Relaxed structures from a DFT study of SiH3(NEt2) adsorbed on bare C54-TiSi2(001)

They can include metastable forms and reference structures, such as a clean host or a free molecule. Learned potentials proposed many of the starting structures, and made any amorphous part.

A slab (4 C, 13 H, 1 N, 65 Si and 32 Ti atoms), relaxed in r2SCAN+rVV10 with the first 48 atoms held:
115
Lattice="12.5473 0 0 -1.763 12.492 0 0 0 27" pbc="T T F"
Si 4.962 0.254 5
Ti 2.242 0.781 5
Si 12.07 1.307 5
Si 9.447 1.816 5
Ti 6.727 2.342 5
Si 4.008 2.869 5
Si 1.384 3.377 5
Ti 11.212 3.904 5
Si 8.493 4.43 5
Si 5.869 4.939 5
Ti 3.15 5.465 5
Si 0.43 5.992 5
Si 10.354 6.5 5
Ti 7.635 7.027 5
Si 4.915 7.553 5
Si 2.292 8.062 5
Ti -0.428 8.588 5
Si 9.4 9.115 5
Si 6.776 9.623 5
Ti 4.057 10.15 5
Si 1.337 10.676 5
Si -1.286 11.184 5
Ti 8.542 11.711 5
Si 5.822 12.238 5
Ti 0 0 7.127
Si 9.828 0.527 7.127
Si 7.204 1.035 7.127
Ti 4.485 1.562 7.127
Si 1.765 2.088 7.127
Si 11.689 2.596 7.127
Ti 8.97 3.123 7.127
Si 6.25 3.65 7.127
Si 3.627 4.158 7.127
Ti 0.907 4.684 7.127
Si 10.735 5.211 7.127
Si 8.112 5.719 7.127
Ti 5.392 6.246 7.127
Si 2.673 6.773 7.127
Si 0.049 7.281 7.127
Ti 9.877 7.808 7.127
Si 7.157 8.334 7.127
Si 4.534 8.842 7.127
Ti 1.815 9.369 7.127
Si -0.905 9.896 7.127
Si 9.019 10.404 7.127
Ti 6.299 10.931 7.127
Si 3.58 11.457 7.127
Si 0.956 11.965 7.127
Ti 2.692 3.137 9.235
Ti -0.872 6.238 9.242
Ti 8.089 9.362 9.243
Ti 6.264 0.008 9.309
Si 3.526 0.588 9.282
Si 0.89 1.095 9.301
Ti 10.75 1.56 9.303
Si 8.047 2.072 9.302
Si 5.434 2.587 9.262
Si -0.044 3.654 9.344
Si 9.893 4.179 9.259
Ti 7.18 4.686 9.303
Si 4.462 5.192 9.257
Si 1.843 5.669 9.299
Si 8.94 6.807 9.284
Si 6.313 7.295 9.257
Ti 3.601 7.81 9.344
Si 0.907 8.3 9.263
Si 10.823 8.79 9.284
Si 5.366 9.915 9.269
Si 2.734 10.432 9.267
Ti 0.034 10.934 9.33
Si 9.884 11.435 9.262
Si 7.253 11.933 9.322
Si 11.221 0.08 11.392
Si 5.722 1.396 11.379
Si 3.088 1.923 11.416
Si 10.226 3.002 11.38
Si 7.705 3.288 11.408
Ti 4.982 3.898 11.402
Si -0.484 5.048 11.45
Ti 9.351 5.495 11.397
Si 6.672 6.131 11.371
Si 4.135 6.332 11.373
Ti 1.415 6.979 11.397
Si 11.226 7.446 11.44
Si 8.537 8.135 11.429
Ti 5.812 8.6 11.384
Si 3.087 9.332 11.4
Si 0.544 9.43 11.387
Ti 10.397 10.101 11.382
Si 5.17 11.136 11.39
Ti 2.193 11.769 11.376
Si -0.538 12.373 11.375
Ti 8.737 0.832 11.539
Si 2.223 4.314 11.46
Si 7.752 10.507 11.5
Ti 0.342 2.343 11.648
H 8.7 0.929 13.344
Si 10.348 1.458 13.615
N 12.231 2.074 13.779
H 0.404 0.119 14.011
H 2.464 1.605 13.994
H 11.54 4.039 14.007
H 9.769 2.59 14.401
H 0.697 3.847 14.354
H 10.511 0.29 14.538
C -0.286 3.387 14.503
C 0.437 1.057 14.57
C 1.88 1.406 14.894
H 2.34 0.562 15.414
H -0.101 0.866 15.505
H 1.964 2.278 15.543
C 11.942 3.347 15.994
H 10.995 2.848 16.194
H 11.86 4.375 16.355
H 0.172 2.856 16.579

A slab (4 C, 13 H, 1 N, 65 Si and 32 Ti atoms), relaxed in r2SCAN+rVV10 with the first 48 atoms held:
115
Lattice="12.5473 0 0 -1.763 12.492 0 0 0 27" pbc="T T F"
Si 4.962 0.254 5
Ti 2.242 0.781 5
Si 12.07 1.307 5
Si 9.447 1.816 5
Ti 6.727 2.342 5
Si 4.008 2.869 5
Si 1.384 3.377 5
Ti 11.212 3.904 5
Si 8.493 4.43 5
Si 5.869 4.939 5
Ti 3.15 5.465 5
Si 0.43 5.992 5
Si 10.354 6.5 5
Ti 7.635 7.027 5
Si 4.915 7.553 5
Si 2.292 8.062 5
Ti -0.428 8.588 5
Si 9.4 9.115 5
Si 6.776 9.623 5
Ti 4.057 10.15 5
Si 1.337 10.676 5
Si -1.286 11.184 5
Ti 8.542 11.711 5
Si 5.822 12.238 5
Ti 0 0 7.127
Si 9.828 0.527 7.127
Si 7.204 1.035 7.127
Ti 4.485 1.562 7.127
Si 1.765 2.088 7.127
Si 11.689 2.596 7.127
Ti 8.97 3.123 7.127
Si 6.25 3.65 7.127
Si 3.627 4.158 7.127
Ti 0.907 4.684 7.127
Si 10.735 5.211 7.127
Si 8.112 5.719 7.127
Ti 5.392 6.246 7.127
Si 2.673 6.773 7.127
Si 0.049 7.281 7.127
Ti 9.877 7.808 7.127
Si 7.157 8.334 7.127
Si 4.534 8.842 7.127
Ti 1.815 9.369 7.127
Si -0.905 9.896 7.127
Si 9.019 10.404 7.127
Ti 6.299 10.931 7.127
Si 3.58 11.457 7.127
Si 0.956 11.965 7.127
Ti 6.27 0.013 9.24
Ti 2.698 3.12 9.249
Ti 11.663 6.237 9.226
Si 3.528 0.556 9.317
Si 0.911 1.062 9.258
Ti 10.754 1.566 9.304
Si 8.037 2.071 9.255
Si 5.421 2.551 9.294
Si -0.032 3.686 9.286
Si 9.888 4.173 9.253
Ti 7.174 4.691 9.342
Si 4.477 5.178 9.263
Si 1.85 5.673 9.307
Si 8.942 6.797 9.268
Si 6.308 7.309 9.265
Ti 3.615 7.809 9.339
Si 0.92 8.29 9.264
Si 10.831 8.822 9.326
Ti 8.077 9.38 9.315
Si 5.349 9.96 9.286
Si 2.713 10.444 9.279
Ti 0.024 10.929 9.291
Si 9.87 11.44 9.325
Si 7.258 11.957 9.261
Si 11.283 0.177 11.428
Ti 8.573 0.785 11.399
Ti 0.375 2.372 11.403
Si 10.246 3.015 11.364
Si 7.704 3.214 11.372
Ti 4.989 3.849 11.398
Si -0.459 5.006 11.411
Ti 9.377 5.477 11.376
Si 6.654 6.206 11.402
Si 4.112 6.293 11.392
Ti 1.406 6.992 11.448
Si 11.29 7.405 11.431
Si 8.73 8.014 11.404
Ti 5.768 8.644 11.374
Si 3.059 9.282 11.373
Si 0.522 9.477 11.355
Si 7.502 10.771 11.383
Si -0.505 12.371 11.367
Si 5.838 1.207 11.453
Si 3.069 1.907 11.469
Si 2.259 4.31 11.457
Si 4.91 11.321 11.462
Ti 2.195 11.742 11.5
Ti 10.595 10.196 11.577
H 1.296 11.411 13.147
H 10.676 10.215 13.444
H 1.733 7.883 13.464
Si -0.28 10.827 13.522
H 0.822 6.385 13.979
H -0.84 8.103 14.03
C 1.175 7.379 14.278
H -0.563 12.072 14.307
C 0.003 8.271 14.704
N 0.29 9.691 14.716
H 1.918 7.238 15.066
H 2.354 9.714 15.192
H 1.473 11.196 15.499
C 1.396 10.108 15.569
H -0.335 7.947 15.697
C 1.218 9.715 17.03
H 1.235 8.633 17.17
H 0.269 10.093 17.414
H 2.027 10.136 17.628

A slab (4 C, 13 H, 1 N, 65 Si and 32 Ti atoms), relaxed in r2SCAN+rVV10 with the first 48 atoms held:
115
Lattice="12.5473 0 0 -1.763 12.492 0 0 0 27" pbc="T T F"
Si 4.962 0.254 5
Ti 2.242 0.781 5
Si 12.07 1.307 5
Si 9.447 1.816 5
Ti 6.727 2.342 5
Si 4.008 2.869 5
Si 1.384 3.377 5
Ti 11.212 3.904 5
Si 8.493 4.43 5
Si 5.869 4.939 5
Ti 3.15 5.465 5
Si 0.43 5.992 5
Si 10.354 6.5 5
Ti 7.635 7.027 5
Si 4.915 7.553 5
Si 2.292 8.062 5
Ti -0.428 8.588 5
Si 9.4 9.115 5
Si 6.776 9.623 5
Ti 4.057 10.15 5
Si 1.337 10.676 5
Si -1.286 11.184 5
Ti 8.542 11.711 5
Si 5.822 12.238 5
Ti 0 0 7.127
Si 9.828 0.527 7.127
Si 7.204 1.035 7.127
Ti 4.485 1.562 7.127
Si 1.765 2.088 7.127
Si 11.689 2.596 7.127
Ti 8.97 3.123 7.127
Si 6.25 3.65 7.127
Si 3.627 4.158 7.127
Ti 0.907 4.684 7.127
Si 10.735 5.211 7.127
Si 8.112 5.719 7.127
Ti 5.392 6.246 7.127
Si 2.673 6.773 7.127
Si 0.049 7.281 7.127
Ti 9.877 7.808 7.127
Si 7.157 8.334 7.127
Si 4.534 8.842 7.127
Ti 1.815 9.369 7.127
Si -0.905 9.896 7.127
Si 9.019 10.404 7.127
Ti 6.299 10.931 7.127
Si 3.58 11.457 7.127
Si 0.956 11.965 7.127
Ti 2.69 3.133 9.241
Ti 11.66 6.251 9.244
Ti 8.094 9.366 9.246
Ti 4.519 12.481 9.242
Si 3.56 0.549 9.312
Si 0.908 1.058 9.267
Ti 10.76 1.563 9.349
Si 8.057 2.073 9.255
Si 5.421 2.555 9.317
Si -0.036 3.709 9.3
Si 9.878 4.203 9.252
Ti 7.193 4.679 9.341
Si 4.495 5.147 9.291
Si 1.846 5.695 9.261
Si 8.933 6.819 9.286
Si 6.297 7.303 9.261
Si 0.903 8.318 9.26
Si 10.824 8.799 9.286
Si 5.357 9.94 9.288
Si 2.725 10.453 9.276
Ti 0.019 10.931 9.322
Si 9.882 11.411 9.254
Si 7.248 11.905 9.283
Ti 3.61 7.799 9.371
Si 2.106 4.433 11.345
Si 11.302 0.017 11.383
Ti 8.683 0.771 11.369
Si 6.043 1.218 11.422
Si 2.963 1.87 11.368
Ti 0.316 2.358 11.422
Si 10.238 3.111 11.381
Si 7.731 3.187 11.391
Ti 9.354 5.525 11.388
Si 4.159 6.249 11.423
Si 6.689 6.205 11.395
Ti 1.433 7.005 11.381
Ti 5.761 8.619 11.388
Si 3.05 9.327 11.392
Si 0.531 9.444 11.389
Ti 10.405 10.093 11.394
Si 5.084 11.277 11.433
Si -0.501 12.399 11.379
Ti 4.904 3.724 11.522
Si -0.471 5.08 11.47
Si 11.264 7.438 11.462
Si 8.495 8.196 11.474
Si 7.654 10.556 11.464
Ti 2.276 11.815 11.501
H 4.015 0.03 13.23
H 4.906 3.249 13.335
Si 4.434 1.657 13.444
H 0.857 1.72 13.467
H 0.172 3.355 13.91
H 2.538 3.724 13.909
C 0.785 2.509 14.241
H 5.62 1.275 14.273
C 2.201 2.967 14.623
N 3.191 1.916 14.652
H 0.253 2.028 15.065
H 2.024 0.25 15.254
H 3.754 0.114 15.5
C 2.917 0.815 15.568
H 2.151 3.473 15.596
C 2.761 1.256 17.017
H 1.877 1.879 17.165
H 3.635 1.824 17.34
H 2.657 0.382 17.663

A slab (4 C, 13 H, 1 N, 65 Si and 32 Ti atoms), relaxed in r2SCAN+rVV10 with the first 48 atoms held:
115
Lattice="12.5473 0 0 -1.763 12.492 0 0 0 27" pbc="T T F"
Si 4.962 0.254 5
Ti 2.242 0.781 5
Si 12.07 1.307 5
Si 9.447 1.816 5
Ti 6.727 2.342 5
Si 4.008 2.869 5
Si 1.384 3.377 5
Ti 11.212 3.904 5
Si 8.493 4.43 5
Si 5.869 4.939 5
Ti 3.15 5.465 5
Si 0.43 5.992 5
Si 10.354 6.5 5
Ti 7.635 7.027 5
Si 4.915 7.553 5
Si 2.292 8.062 5
Ti -0.428 8.588 5
Si 9.4 9.115 5
Si 6.776 9.623 5
Ti 4.057 10.15 5
Si 1.337 10.676 5
Si -1.286 11.184 5
Ti 8.542 11.711 5
Si 5.822 12.238 5
Ti 0 0 7.127
Si 9.828 0.527 7.127
Si 7.204 1.035 7.127
Ti 4.485 1.562 7.127
Si 1.765 2.088 7.127
Si 11.689 2.596 7.127
Ti 8.97 3.123 7.127
Si 6.25 3.65 7.127
Si 3.627 4.158 7.127
Ti 0.907 4.684 7.127
Si 10.735 5.211 7.127
Si 8.112 5.719 7.127
Ti 5.392 6.246 7.127
Si 2.673 6.773 7.127
Si 0.049 7.281 7.127
Ti 9.877 7.808 7.127
Si 7.157 8.334 7.127
Si 4.534 8.842 7.127
Ti 1.815 9.369 7.127
Si -0.905 9.896 7.127
Si 9.019 10.404 7.127
Ti 6.299 10.931 7.127
Si 3.58 11.457 7.127
Si 0.956 11.965 7.127
Si 3.568 0.527 9.247
Si 9.867 4.193 9.243
Si 4.548 5.092 9.187
Si 1.722 5.776 9.234
Ti 11.642 6.259 9.244
Si 0.905 8.336 9.243
Ti 4.547 12.461 9.228
Si 0.928 1.061 9.278
Ti 10.776 1.554 9.329
Si 8.075 2.071 9.265
Si 5.446 2.494 9.283
Si -0.027 3.719 9.347
Si 8.89 6.815 9.332
Si 6.354 7.35 9.279
Si 10.813 8.795 9.279
Ti 8.091 9.376 9.252
Si 5.394 9.887 9.319
Si 2.784 10.363 9.25
Ti 0.033 10.935 9.306
Si 9.89 11.422 9.255
Si 7.262 11.928 9.278
Ti 2.701 3.149 9.392
Ti 7.137 4.71 9.376
Ti 3.657 7.757 9.376
Si 3.217 5.611 11.14
Si 10.259 3.088 11.347
Si 5.694 6.194 11.267
Si 0.617 9.525 11.346
Ti 2.272 11.667 11.35
Si 11.322 0.034 11.396
Ti 8.619 0.762 11.383
Si 3.33 1.612 11.411
Ti 0.349 2.348 11.413
Si 7.723 3.2 11.371
Ti 4.986 3.732 11.389
Ti 9.301 5.47 11.416
Ti 1.197 7.054 11.401
Si 11.059 7.406 11.437
Si 8.65 8.239 11.448
Si 3.128 9.23 11.371
Ti 10.491 10.111 11.373
Si 7.751 10.695 11.401
Si 4.979 11.273 11.417
Si -0.448 12.394 11.4
Si 5.911 1.141 11.462
Si -0.558 5.054 11.503
Ti 5.996 8.729 11.63
Si 2.439 3.62 12.192
H 8.494 5.842 13.02
Si 7.438 7.102 13.4
H 4.578 7.037 13.715
N 6.101 8.468 13.761
H 6.624 6.001 14
H 5.442 11.192 14.073
H 4.042 8.631 14.203
H 7.587 9.876 14.175
C 4.849 7.899 14.331
H 8.458 7.598 14.372
C 6.679 9.506 14.657
C 5.758 10.668 14.977
H 4.862 10.354 15.513
H 6.998 9.03 15.592
H 6.289 11.381 15.612
C 4.92 7.467 15.791
H 5.749 6.78 15.964
H 3.995 6.949 16.05
H 5.026 8.312 16.472

A slab (4 C, 13 H, 1 N, 65 Si and 32 Ti atoms), relaxed in rev-vdW-DF2 with the first 48 atoms held:
115
Lattice="12.6175 0 0 -1.7729 12.5619 0 0 0 27.1512" pbc="T T F"
Si 4.99 0.255 5.028
Ti 2.255 0.785 5.028
Si 12.138 1.314 5.028
Si 9.5 1.826 5.028
Ti 6.765 2.355 5.028
Si 4.03 2.885 5.028
Si 1.392 3.396 5.028
Ti 11.275 3.926 5.028
Si 8.541 4.455 5.028
Si 5.902 4.967 5.028
Ti 3.168 5.496 5.028
Si 0.432 6.026 5.028
Si 10.412 6.536 5.028
Ti 7.678 7.066 5.028
Si 4.942 7.595 5.028
Si 2.305 8.107 5.028
Ti -0.43 8.636 5.028
Si 9.453 9.166 5.028
Si 6.814 9.677 5.028
Ti 4.08 10.207 5.028
Si 1.344 10.736 5.028
Si -1.293 11.247 5.028
Ti 8.59 11.777 5.028
Si 5.855 12.306 5.028
Ti 0 0 7.167
Si 9.883 0.53 7.167
Si 7.244 1.041 7.167
Ti 4.51 1.571 7.167
Si 1.775 2.1 7.167
Si 11.755 2.611 7.167
Ti 9.02 3.141 7.167
Si 6.285 3.67 7.167
Si 3.647 4.181 7.167
Ti 0.912 4.71 7.167
Si 10.795 5.24 7.167
Si 8.157 5.751 7.167
Ti 5.422 6.281 7.167
Si 2.688 6.811 7.167
Si 0.049 7.322 7.167
Ti 9.932 7.852 7.167
Si 7.197 8.381 7.167
Si 4.559 8.892 7.167
Ti 1.825 9.421 7.167
Si -0.91 9.951 7.167
Si 9.069 10.462 7.167
Ti 6.334 10.992 7.167
Si 3.6 11.521 7.167
Si 0.961 12.032 7.167
Si 4.569 5.13 9.243
Si 3.591 0.531 9.298
Si 0.93 1.065 9.327
Si 8.124 2.094 9.319
Si 5.473 2.511 9.327
Si 9.923 4.21 9.295
Si 1.731 5.792 9.297
Ti 11.709 6.292 9.297
Si 6.379 7.385 9.339
Si 0.915 8.389 9.294
Si 10.867 8.846 9.328
Ti 8.134 9.431 9.302
Si 2.793 10.418 9.303
Si 9.949 11.495 9.307
Si 7.29 12 9.326
Ti 4.57 12.533 9.283
Ti 10.834 1.562 9.375
Ti 2.716 3.156 9.433
Si -0.014 3.732 9.392
Ti 7.181 4.738 9.421
Si 8.943 6.848 9.378
Ti 3.671 7.809 9.408
Si 5.431 9.94 9.369
Ti 0.031 10.999 9.352
Si 3.265 5.686 11.23
Ti 8.655 0.775 11.433
Si 10.33 3.094 11.415
Si 7.772 3.247 11.44
Ti 5.01 3.764 11.433
Si 5.824 6.206 11.366
Ti 1.21 7.107 11.448
Si 3.146 9.261 11.438
Si 0.607 9.597 11.413
Ti 10.541 10.176 11.424
Ti 2.289 11.729 11.403
Si 11.37 0.049 11.464
Si 5.943 1.166 11.525
Si 3.365 1.622 11.483
Ti 0.349 2.351 11.467
Ti 9.381 5.501 11.468
Si 11.136 7.461 11.501
Si 8.706 8.274 11.494
Si 7.776 10.769 11.463
Si 5.004 11.32 11.477
Si -0.448 12.452 11.465
Si -0.495 5.06 11.552
Ti 6.04 8.768 11.683
Si 2.434 3.65 12.219
H 8.593 5.884 13.09
Si 7.509 7.147 13.468
H 4.63 7.066 13.763
N 6.147 8.518 13.821
H 6.701 6.039 14.087
H 5.454 11.249 14.117
H 7.626 9.952 14.216
H 4.074 8.666 14.256
H 8.533 7.672 14.435
C 4.894 7.935 14.388
C 6.718 9.571 14.71
C 5.784 10.731 15.03
H 4.888 10.411 15.582
H 7.052 9.104 15.655
H 6.318 11.46 15.658
C 4.959 7.498 15.852
H 5.786 6.796 16.028
H 4.021 6.983 16.108
H 5.071 8.345 16.542

A slab (4 C, 13 H, 1 N, 65 Si and 32 Ti atoms), relaxed in vdW-DF2 with the first 48 atoms held:
115
Lattice="12.8861 0 0 -1.8106 12.8293 0 0 0 27.729" pbc="T T F"
Si 5.096 0.261 5.135
Ti 2.303 0.802 5.135
Si 12.396 1.342 5.135
Si 9.702 1.865 5.135
Ti 6.909 2.405 5.135
Si 4.116 2.946 5.135
Si 1.421 3.468 5.135
Ti 11.515 4.009 5.135
Si 8.722 4.55 5.135
Si 6.028 5.072 5.135
Ti 3.235 5.613 5.135
Si 0.442 6.154 5.135
Si 10.634 6.676 5.135
Ti 7.841 7.217 5.135
Si 5.048 7.757 5.135
Si 2.354 8.28 5.135
Ti -0.44 8.82 5.135
Si 9.654 9.361 5.135
Si 6.959 9.883 5.135
Ti 4.166 10.424 5.135
Si 1.373 10.964 5.135
Si -1.321 11.486 5.135
Ti 8.773 12.027 5.135
Si 5.979 12.568 5.135
Ti 0 0 7.319
Si 10.093 0.541 7.319
Si 7.399 1.063 7.319
Ti 4.606 1.604 7.319
Si 1.813 2.144 7.319
Si 12.005 2.666 7.319
Ti 9.212 3.207 7.319
Si 6.419 3.749 7.319
Si 3.725 4.27 7.319
Ti 0.931 4.811 7.319
Si 11.025 5.352 7.319
Si 8.331 5.873 7.319
Ti 5.538 6.415 7.319
Si 2.745 6.956 7.319
Si 0.05 7.478 7.319
Ti 10.144 8.019 7.319
Si 7.35 8.559 7.319
Si 4.656 9.081 7.319
Ti 1.864 9.622 7.319
Si -0.929 10.163 7.319
Si 9.262 10.685 7.319
Ti 6.469 11.226 7.319
Si 3.677 11.766 7.319
Si 0.982 12.288 7.319
Si 4.611 5.285 9.447
Si 3.61 0.539 9.483
Si 0.978 1.102 9.544
Ti 11.051 1.583 9.54
Si 5.558 2.63 9.456
Si 0.007 3.737 9.49
Si 10.221 4.265 9.524
Si 1.838 5.877 9.484
Ti -0.872 6.41 9.533
Si 6.571 7.526 9.52
Si 0.926 8.576 9.468
Si 11.113 9.015 9.473
Si 5.545 10.162 9.509
Si 2.836 10.602 9.51
Ti 0.002 11.243 9.54
Si 10.132 11.791 9.482
Si 7.375 12.311 9.514
Si 8.204 2.214 9.551
Ti 2.779 3.227 9.614
Ti 7.308 4.89 9.568
Si 9.148 6.941 9.611
Ti 3.747 7.982 9.568
Ti 8.314 9.643 9.555
Ti 4.63 12.819 9.564
Si 5.531 6.466 11.5
Ti 10.732 10.425 11.53
Ti 8.694 0.85 11.627
Si 4.186 1.652 11.579
Ti 0.25 2.432 11.637
Ti 5.3 3.934 11.623
Si 3.157 5.473 11.594
Ti 1.334 7.237 11.582
Si 0.543 9.74 11.629
Si 7.9 11.203 11.637
Ti 2.242 11.924 11.619
Si 11.707 0.05 11.695
Si 10.423 3.075 11.688
Si 7.99 3.474 11.72
Ti 9.78 5.615 11.745
Si 8.981 8.3 11.699
Si 3.079 9.383 11.684
Si 4.918 11.222 11.675
Si 1.349 0.005 11.766
Si 11.502 7.905 11.775
Ti 6.169 8.967 11.851
Si -0.61 5.741 12.229
Si 6.193 0.585 12.466
Si 2.668 3.269 12.491
H 9.137 5.983 13.439
Si 8.023 7.278 13.756
H 7.074 6.176 14.041
N 6.594 8.674 14.061
H 5.042 7.245 14.191
H 8.037 10.201 14.285
H 5.777 11.392 14.412
H 4.573 8.842 14.737
C 5.381 8.103 14.774
H 8.917 7.693 14.867
C 7.209 9.797 14.872
C 6.266 10.942 15.275
H 7.657 9.378 15.78
H 6.849 11.72 15.775
H 5.492 10.615 15.971
C 5.597 7.652 16.234
H 6.396 6.912 16.315
H 4.676 7.189 16.596
H 5.833 8.483 16.9

A slab (4 C, 13 H, 1 N, 65 Si and 32 Ti atoms), relaxed in optB88-vdW with the first 48 atoms held:
115
Lattice="12.6778 0 0 -1.7814 12.6219 0 0 0 27.2808" pbc="T T F"
Si 5.014 0.257 5.052
Ti 2.265 0.789 5.052
Si 12.195 1.321 5.052
Si 9.545 1.835 5.052
Ti 6.797 2.366 5.052
Si 4.05 2.899 5.052
Si 1.398 3.412 5.052
Ti 11.329 3.945 5.052
Si 8.581 4.476 5.052
Si 5.93 4.99 5.052
Ti 3.183 5.522 5.052
Si 0.434 6.054 5.052
Si 10.462 6.568 5.052
Ti 7.714 7.1 5.052
Si 4.966 7.632 5.052
Si 2.316 8.146 5.052
Ti -0.433 8.677 5.052
Si 9.498 9.21 5.052
Si 6.847 9.723 5.052
Ti 4.099 10.256 5.052
Si 1.351 10.787 5.052
Si -1.299 11.3 5.052
Ti 8.631 11.833 5.052
Si 5.883 12.365 5.052
Ti 0 0 7.201
Si 9.93 0.532 7.201
Si 7.279 1.046 7.201
Ti 4.532 1.578 7.201
Si 1.783 2.11 7.201
Si 11.811 2.623 7.201
Ti 9.063 3.156 7.201
Si 6.315 3.688 7.201
Si 3.665 4.201 7.201
Ti 0.916 4.733 7.201
Si 10.847 5.265 7.201
Si 8.196 5.779 7.201
Ti 5.448 6.311 7.201
Si 2.701 6.843 7.201
Si 0.049 7.357 7.201
Ti 9.98 7.889 7.201
Si 7.231 8.421 7.201
Si 4.581 8.934 7.201
Ti 1.834 9.466 7.201
Si -0.914 9.999 7.201
Si 9.113 10.512 7.201
Ti 6.364 11.045 7.201
Si 3.617 11.576 7.201
Si 0.966 12.089 7.201
Si 3.603 0.54 9.341
Si 9.97 4.23 9.332
Si 4.582 5.161 9.287
Si 1.742 5.823 9.334
Ti 11.766 6.32 9.33
Si 0.918 8.433 9.333
Ti 8.174 9.472 9.343
Si 2.812 10.459 9.341
Si 10.004 11.549 9.348
Ti 4.596 12.592 9.317
Si 0.937 1.076 9.371
Ti 10.89 1.567 9.422
Si 8.168 2.111 9.361
Si 5.502 2.519 9.366
Si -0.005 3.763 9.444
Si 8.971 6.88 9.43
Si 6.41 7.419 9.383
Ti 3.693 7.849 9.443
Si 10.921 8.876 9.364
Si 5.46 9.986 9.409
Ti 0.032 11.055 9.402
Si 7.327 12.054 9.364
Ti 2.735 3.167 9.481
Ti 7.206 4.765 9.462
Si 3.233 5.667 11.289
Si 5.779 6.269 11.411
Ti 10.612 10.211 11.448
Ti 2.307 11.778 11.432
Si 11.438 0.021 11.52
Ti 8.701 0.78 11.464
Ti 0.342 2.37 11.509
Si 10.378 3.126 11.459
Si 7.821 3.262 11.488
Ti 5.057 3.795 11.463
Ti 9.42 5.521 11.512
Ti 1.206 7.143 11.482
Si 8.762 8.32 11.548
Si 3.157 9.298 11.486
Si 0.634 9.64 11.462
Si 7.817 10.832 11.505
Si 5.021 11.373 11.52
Si -0.447 12.547 11.517
Si 5.995 1.159 11.584
Si 3.468 1.619 11.553
Si -0.516 5.112 11.629
Si 11.184 7.45 11.57
Ti 6.075 8.828 11.737
Si 2.479 3.602 12.305
H 8.664 5.948 13.141
Si 7.592 7.214 13.536
H 4.698 7.151 13.862
N 6.229 8.589 13.886
H 6.763 6.11 14.114
H 5.54 11.326 14.164
H 7.71 10.029 14.255
H 4.164 8.753 14.353
H 8.604 7.711 14.52
C 4.977 8.019 14.475
C 6.81 9.655 14.759
C 5.882 10.822 15.076
H 4.996 10.511 15.642
H 7.151 9.2 15.702
H 6.424 11.556 15.686
C 5.061 7.587 15.941
H 5.882 6.882 16.107
H 4.125 7.083 16.213
H 5.19 8.434 16.623

The free adsorbate (4 C, 13 H, 1 N and 1 Si atoms), relaxed in optB88-vdW:
19
pbc="F F F"
Si -1.17 -0.528 1.858
H -2.584 -0.772 1.424
H -1.206 0.583 2.845
H -0.676 -1.786 2.477
C 1.278 1.817 -0.295
C -0.104 1.269 0.055
N -0.07 -0.091 0.601
C 0.5 -1.125 -0.269
C -0.259 -1.347 -1.581
H 1.199 2.864 -0.61
H 1.741 1.261 -1.117
H 1.946 1.763 0.573
H -0.562 1.918 0.814
H -0.757 1.333 -0.835
H 0.525 -2.063 0.302
H 1.549 -0.879 -0.492
H -0.248 -0.448 -2.208
H 0.202 -2.158 -2.156
H -1.305 -1.612 -1.388

A slab (64 Si and 32 Ti atoms), relaxed in rev-vdW-DF2 with the first 48 atoms held:
96
Lattice="12.6175 0 0 -1.7729 12.5619 0 0 0 27.1512" pbc="T T F"
Si 4.99 0.255 5.028
Ti 2.255 0.785 5.028
Si 12.138 1.314 5.028
Si 9.5 1.826 5.028
Ti 6.765 2.355 5.028
Si 4.03 2.885 5.028
Si 1.392 3.396 5.028
Ti 11.275 3.926 5.028
Si 8.541 4.455 5.028
Si 5.902 4.967 5.028
Ti 3.168 5.496 5.028
Si 0.432 6.026 5.028
Si 10.412 6.536 5.028
Ti 7.678 7.066 5.028
Si 4.942 7.595 5.028
Si 2.305 8.107 5.028
Ti -0.43 8.636 5.028
Si 9.453 9.166 5.028
Si 6.814 9.677 5.028
Ti 4.08 10.207 5.028
Si 1.344 10.736 5.028
Si -1.293 11.247 5.028
Ti 8.59 11.777 5.028
Si 5.855 12.306 5.028
Ti 0 0 7.167
Si 9.883 0.53 7.167
Si 7.244 1.041 7.167
Ti 4.51 1.571 7.167
Si 1.775 2.1 7.167
Si 11.755 2.611 7.167
Ti 9.02 3.141 7.167
Si 6.285 3.67 7.167
Si 3.647 4.181 7.167
Ti 0.912 4.71 7.167
Si 10.795 5.24 7.167
Si 8.157 5.751 7.167
Ti 5.422 6.281 7.167
Si 2.688 6.811 7.167
Si 0.049 7.322 7.167
Ti 9.932 7.852 7.167
Si 7.197 8.381 7.167
Si 4.559 8.892 7.167
Ti 1.825 9.421 7.167
Si -0.91 9.951 7.167
Si 9.069 10.462 7.167
Ti 6.334 10.992 7.167
Si 3.6 11.521 7.167
Si 0.961 12.032 7.167
Si 3.58 0.546 9.301
Si 0.927 1.06 9.33
Si 8.119 2.074 9.314
Si 5.468 2.532 9.341
Si 9.933 4.198 9.297
Si 4.617 5.162 9.282
Si 1.737 5.79 9.295
Ti 11.72 6.285 9.301
Si 8.97 6.857 9.317
Si 0.9 8.393 9.298
Si 10.86 8.84 9.322
Ti 8.123 9.42 9.305
Si 5.409 9.976 9.341
Si 2.765 10.439 9.305
Si 9.946 11.48 9.309
Si 7.29 11.99 9.338
Ti 4.555 12.55 9.284
Ti 10.833 1.556 9.388
Ti 2.713 3.157 9.423
Si -0.017 3.728 9.393
Ti 7.224 4.71 9.404
Si 6.326 7.343 9.351
Ti 3.636 7.837 9.372
Ti 0.025 11 9.361
Si 3.318 5.739 11.197
Ti 8.651 0.754 11.442
Si 10.327 3.108 11.439
Si 7.79 3.211 11.45
Ti 9.316 5.5 11.402
Ti 1.207 7.105 11.445
Si 3.155 9.268 11.433
Si 0.612 9.605 11.425
Ti 10.487 10.13 11.425
Ti 2.286 11.751 11.408
Si 11.335 0.002 11.461
Si 5.942 1.196 11.52
Si 3.369 1.653 11.49
Ti 0.345 2.348 11.462
Ti 5.041 3.821 11.473
Si 6.376 6.163 11.47
Si 11.104 7.447 11.499
Si 8.595 8.107 11.467
Ti 5.936 8.746 11.485
Si 7.73 10.679 11.511
Si 4.998 11.352 11.492
Si -0.48 12.443 11.471
Si -0.541 5.085 11.59
Si 2.422 3.707 12.141
